Relaxed structures: Pnma InSbS3(001) on I4/mmm Sr4As2O(001)

4 cells of InSbS3(001) on 6 of Sr4As2O(001), with [110] along [010]; the film is strained by +3.5% and −4.8% in the plane and +1.1% along its normal. The learned potential PET-MAD placed the film on the substrate, for up to three pairs of terminations. DFT then relaxed up to 6 Å on each side of the interface, with the rest of the substrate held and the rest of the film rigid, and the same atoms of each slab alone.

The interface (36 As, 24 In, 18 O, 72 S, 24 Sb and 72 Sr atoms), relaxed in r2SCAN+rVV10:
246
Lattice="-9.6777 0 0 -4.8388 -14.5165 0 0 0 57.6" pbc="T T F"
Sr -9.676 -14.51 7.233
Sr -4.838 -14.51 7.233
Sr -9.676 -9.671 7.233
Sr -4.838 -9.671 7.233
Sr -9.676 -4.832 7.233
Sr -4.838 -4.832 7.233
As -12.101 -12.102 7.766
As -7.262 -12.102 7.766
As -7.262 -7.263 7.766
As -2.423 -7.263 7.766
As -7.262 -2.424 7.766
As -2.423 -2.424 7.766
O -9.678 -9.679 9.837
O -4.839 -9.679 9.837
O -9.678 -4.84 9.837
O -4.839 -4.84 9.837
O -4.839 -0.001 9.837
O 0 -0.001 9.837
Sr -9.68 -12.097 9.965
Sr -4.841 -12.097 9.965
Sr -12.098 -9.678 9.963
Sr -7.26 -9.678 9.963
Sr -9.68 -7.258 9.965
Sr -4.841 -7.258 9.965
Sr -7.26 -4.839 9.963
Sr -2.421 -4.839 9.963
Sr -9.68 -2.419 9.965
Sr -4.841 -2.419 9.965
Sr -7.26 0 9.963
Sr -2.421 0 9.963
As -12.097 -12.097 12.222
As -7.258 -12.097 12.222
As -7.258 -7.258 12.222
As -2.419 -7.258 12.222
As -7.258 -2.419 12.222
As -2.419 -2.419 12.222
Sr -9.678 -9.678 12.831
Sr -4.839 -9.678 12.831
Sr -9.678 -4.839 12.831
Sr -4.839 -4.839 12.831
Sr -4.839 0 12.831
Sr 0 0 12.831
Sr -12.097 -12.097 15.333
Sr -7.258 -12.097 15.333
Sr -7.258 -7.258 15.333
Sr -2.419 -7.258 15.333
Sr -7.258 -2.419 15.333
Sr -2.419 -2.419 15.333
As -9.678 -9.678 15.943
As -4.839 -9.678 15.943
As -9.678 -4.839 15.943
As -4.839 -4.839 15.943
As -4.839 0 15.943
As 0 0 15.943
O -12.097 -12.097 18.158
Sr -9.678 -12.097 18.158
O -7.258 -12.097 18.158
Sr -4.839 -12.097 18.158
Sr -12.097 -9.678 18.158
Sr -7.258 -9.678 18.158
Sr -9.678 -7.258 18.158
O -7.258 -7.258 18.158
Sr -4.839 -7.258 18.158
O -2.419 -7.258 18.158
Sr -7.258 -4.839 18.158
Sr -2.419 -4.839 18.158
Sr -9.678 -2.419 18.158
O -7.258 -2.419 18.158
Sr -4.839 -2.419 18.158
O -2.419 -2.419 18.158
Sr -7.258 0 18.158
Sr -2.419 0 18.158
As -9.678 -9.678 20.372
As -4.839 -9.678 20.372
As -9.678 -4.839 20.372
As -4.839 -4.839 20.372
As -4.839 0 20.372
As 0 0 20.372
Sr -12.097 -12.097 20.982
Sr -7.258 -12.097 20.982
Sr -7.258 -7.258 20.982
Sr -2.419 -7.258 20.982
Sr -7.258 -2.419 20.982
Sr -2.419 -2.419 20.982
Sr -9.678 -9.678 23.484
Sr -4.839 -9.678 23.484
Sr -9.678 -4.839 23.484
Sr -4.839 -4.839 23.484
Sr -4.839 0 23.484
Sr 0 0 23.484
As -12.097 -12.097 24.094
As -7.258 -12.097 24.094
As -7.258 -7.258 24.094
As -2.419 -7.258 24.094
As -7.258 -2.419 24.094
As -2.419 -2.419 24.094
O -4.862 -4.82 25.948
O -9.695 -14.503 25.982
O -9.672 -9.697 25.997
Sr -12.066 -9.688 26.166
Sr -7.287 -9.685 26.242
Sr -4.79 -7.199 26.225
Sr -9.673 -2.445 26.196
Sr -4.784 -12.132 26.267
O -4.836 -9.653 26.334
Sr -9.735 -7.295 26.327
Sr -2.475 -4.807 26.278
Sr -2.487 -0.067 26.307
Sr -9.749 -12.106 26.425
O -9.669 -4.866 26.434
Sr -7.213 -4.803 26.39
Sr -4.887 -2.417 26.357
Sr -7.213 -0.003 26.442
O -9.69 -0.049 26.475
As -7.178 -12.073 28.346
As -12.208 -11.983 28.533
As -7.138 -7.339 28.527
As -2.491 -7.219 28.454
As -2.534 -2.48 28.457
As -7.3 -2.454 28.633
Sr -4.599 -9.56 28.857
Sr -9.807 -4.727 29.024
Sr -9.733 -0.308 29.032
Sr -10.517 -9.577 29.772
Sr -4.253 -4.814 29.929
Sr -4.919 -0.707 30.114
Sb -6.352 -11.773 30.7
Sb -7.153 -7.684 31.07
S -6.953 -14.113 31.331
S -9.379 -6.674 31.309
S -8.136 -10.097 31.401
S -10.428 -3.009 31.434
S -4.493 -2.724 32.319
S -10.228 -13.339 32.536
S -3.028 -6.127 32.461
Sb -8.426 -4.139 32.483
S -11.351 -9.652 32.635
Sb -9.639 -0.556 32.607
In -2.379 -3.762 33.319
In -10.615 -7.296 33.536
In -8.241 -14.194 33.792
In -9.307 -10.69 33.78
S -13.79 -12.902 33.949
S -5.132 -9.088 33.899
S -6.468 -5.511 34.024
S -7.82 -2.014 34.011
S -7.253 -11.98 34.409
S -9.837 -4.827 34.388
S -1.473 -1.242 34.394
S -8.477 -8.343 34.546
In -11.487 -13.736 34.739
In -4.227 -6.615 34.721
In -5.439 -3.041 34.708
In -12.666 -10.032 34.852
S -3.448 -4.257 35.601
S -4.812 -0.705 35.642
S -10.811 -11.498 35.717
S -11.905 -7.777 35.726
Sb -6.445 -9.482 35.972
Sb -5.246 -13.1 36.249
Sb -7.659 -6.023 36.161
Sb -8.837 -2.313 36.456
S -12.835 -14.508 36.938
S -4.367 -10.878 36.938
S -5.577 -7.249 36.938
S -6.786 -3.62 36.938
S -8.604 -12.709 38.121
S -9.813 -9.08 38.121
S -11.023 -5.451 38.121
S -2.555 -1.821 38.121
Sb -10.644 -11.385 38.905
Sb -11.853 -7.756 38.905
Sb -3.385 -4.127 38.905
Sb -4.595 -0.498 38.905
S -5.312 -13.382 39.328
S -6.522 -9.753 39.328
S -7.732 -6.124 39.328
S -8.941 -2.495 39.328
In -7.241 -12.052 40.267
In -8.451 -8.423 40.267
In -9.661 -4.794 40.267
In -1.193 -1.165 40.267
S -11.538 -13.849 40.693
S -12.748 -10.22 40.693
S -4.28 -6.59 40.693
S -5.49 -2.961 40.693
S -9.475 -10.989 41.101
S -10.685 -7.36 41.101
S -2.217 -3.731 41.101
S -3.427 -0.102 41.101
In -13.782 -12.806 41.524
In -5.314 -9.177 41.524
In -6.524 -5.548 41.524
In -7.734 -1.919 41.524
S -6.029 -11.471 42.464
S -7.239 -7.841 42.464
S -8.449 -4.212 42.464
S -9.658 -0.583 42.464
Sb -10.371 -13.458 42.889
Sb -11.581 -9.829 42.889
Sb -3.113 -6.2 42.889
Sb -4.322 -2.571 42.889
S -12.414 -12.144 43.667
S -3.946 -8.515 43.667
S -5.156 -4.886 43.667
S -6.366 -1.257 43.667
S -6.97 -13.949 44.853
S -8.18 -10.32 44.853
S -9.39 -6.691 44.853
S -10.599 -3.062 44.853
Sb -6.114 -11.62 45.608
Sb -7.323 -7.991 45.608
Sb -8.533 -4.362 45.608
Sb -9.743 -0.733 45.608
S -10.319 -13.33 46.092
S -11.529 -9.7 46.092
S -3.061 -6.071 46.092
S -4.271 -2.442 46.092
In -9.589 -11.033 46.961
In -10.798 -7.404 46.961
In -2.33 -3.775 46.961
In -3.54 -0.145 46.961
S -13.644 -12.819 47.404
S -5.176 -9.19 47.404
S -6.386 -5.561 47.404
S -7.595 -1.932 47.404
S -7.295 -12.012 47.773
S -8.504 -8.383 47.773
S -9.714 -4.754 47.773
S -1.246 -1.125 47.773
In -11.393 -13.748 48.441
In -12.603 -10.119 48.441
In -4.135 -6.49 48.441
In -5.345 -2.861 48.441
S -10.635 -11.455 49.261
S -11.844 -7.826 49.261
S -3.376 -4.197 49.261
S -4.586 -0.567 49.261
Sb -5.248 -13.244 49.45
Sb -6.458 -9.615 49.45
Sb -7.668 -5.986 49.45
Sb -8.877 -2.357 49.45
S -4.469 -10.939 50.395
S -5.679 -7.309 50.395
S -6.889 -3.68 50.395
S -8.098 -0.051 50.395

The strained slab of Pnma InSbS3(001) alone (24 In, 72 S and 24 Sb atoms), relaxed in r2SCAN+rVV10:
120
Lattice="-9.6777 0 0 -4.8388 -14.5165 0 0 0 32" pbc="T T F"
S -6.882 -13.893 6.463
S -8.091 -10.265 6.462
S -9.302 -6.636 6.463
S -10.512 -3.007 6.463
Sb -6.109 -11.608 7.412
Sb -7.321 -7.98 7.413
Sb -8.53 -4.351 7.411
Sb -9.74 -0.721 7.412
S -10.393 -13.372 7.619
S -11.602 -9.743 7.619
S -3.136 -6.114 7.618
S -4.346 -2.484 7.618
In -9.629 -11.07 8.443
In -10.84 -7.441 8.442
In -2.373 -3.813 8.441
In -3.582 -0.183 8.442
S -13.727 -12.806 9.109
S -5.259 -9.176 9.109
S -6.469 -5.547 9.108
S -7.679 -1.918 9.108
S -7.385 -12.028 9.453
S -8.596 -8.399 9.454
S -9.807 -4.771 9.452
S -1.337 -1.14 9.454
In -11.435 -13.803 9.916
In -12.646 -10.174 9.917
In -4.178 -6.546 9.916
In -5.388 -2.916 9.915
S -10.7 -11.505 10.785
S -11.91 -7.876 10.786
S -3.442 -4.247 10.784
S -4.651 -0.619 10.785
Sb -5.223 -13.192 11.281
Sb -6.433 -9.563 11.281
Sb -7.642 -5.933 11.281
Sb -8.852 -2.304 11.281
S -12.839 -14.508 12.038
S -4.371 -10.879 12.038
S -5.581 -7.25 12.038
S -6.791 -3.621 12.038
S -8.608 -12.71 13.221
S -9.818 -9.081 13.221
S -11.027 -5.451 13.221
S -2.559 -1.822 13.221
Sb -10.648 -11.386 14.005
Sb -11.858 -7.757 14.005
Sb -3.39 -4.128 14.005
Sb -4.599 -0.498 14.005
S -5.317 -13.383 14.428
S -6.526 -9.754 14.428
S -7.736 -6.125 14.428
S -8.946 -2.496 14.428
In -7.246 -12.053 15.367
In -8.455 -8.424 15.367
In -9.665 -4.795 15.367
In -1.197 -1.166 15.367
S -11.543 -13.85 15.793
S -12.752 -10.22 15.793
S -4.284 -6.591 15.793
S -5.494 -2.962 15.793
S -9.48 -10.99 16.201
S -10.689 -7.361 16.201
S -2.221 -3.732 16.201
S -3.431 -0.103 16.201
In -13.787 -12.807 16.624
In -5.319 -9.178 16.624
In -6.528 -5.549 16.624
In -7.738 -1.92 16.624
S -6.034 -11.471 17.564
S -7.243 -7.842 17.564
S -8.453 -4.213 17.564
S -9.663 -0.584 17.564
Sb -10.375 -13.459 17.989
Sb -11.585 -9.83 17.989
Sb -3.117 -6.201 17.989
Sb -4.327 -2.572 17.989
S -12.418 -12.145 18.767
S -3.95 -8.516 18.767
S -5.16 -4.887 18.767
S -6.37 -1.258 18.767
S -6.975 -13.95 19.953
S -8.184 -10.321 19.953
S -9.394 -6.692 19.953
S -10.604 -3.063 19.953
Sb -6.118 -11.621 20.708
Sb -7.328 -7.992 20.708
Sb -8.537 -4.363 20.708
Sb -9.747 -0.734 20.708
S -10.323 -13.33 21.192
S -11.533 -9.701 21.192
S -3.065 -6.072 21.192
S -4.275 -2.443 21.192
In -9.593 -11.034 22.061
In -10.803 -7.405 22.061
In -2.335 -3.776 22.061
In -3.544 -0.146 22.061
S -13.648 -12.82 22.504
S -5.18 -9.191 22.504
S -6.39 -5.562 22.504
S -7.6 -1.933 22.504
S -7.299 -12.013 22.873
S -8.509 -8.384 22.873
S -9.719 -4.755 22.873
S -1.251 -1.126 22.873
In -11.398 -13.749 23.541
In -12.607 -10.12 23.541
In -4.139 -6.491 23.541
In -5.349 -2.861 23.541
S -10.639 -11.456 24.361
S -11.849 -7.826 24.361
S -3.381 -4.197 24.361
S -4.59 -0.568 24.361
Sb -5.253 -13.245 24.55
Sb -6.462 -9.616 24.55
Sb -7.672 -5.987 24.55
Sb -8.882 -2.357 24.55
S -4.474 -10.939 25.495
S -5.684 -7.31 25.495
S -6.893 -3.681 25.495
S -8.103 -0.052 25.495
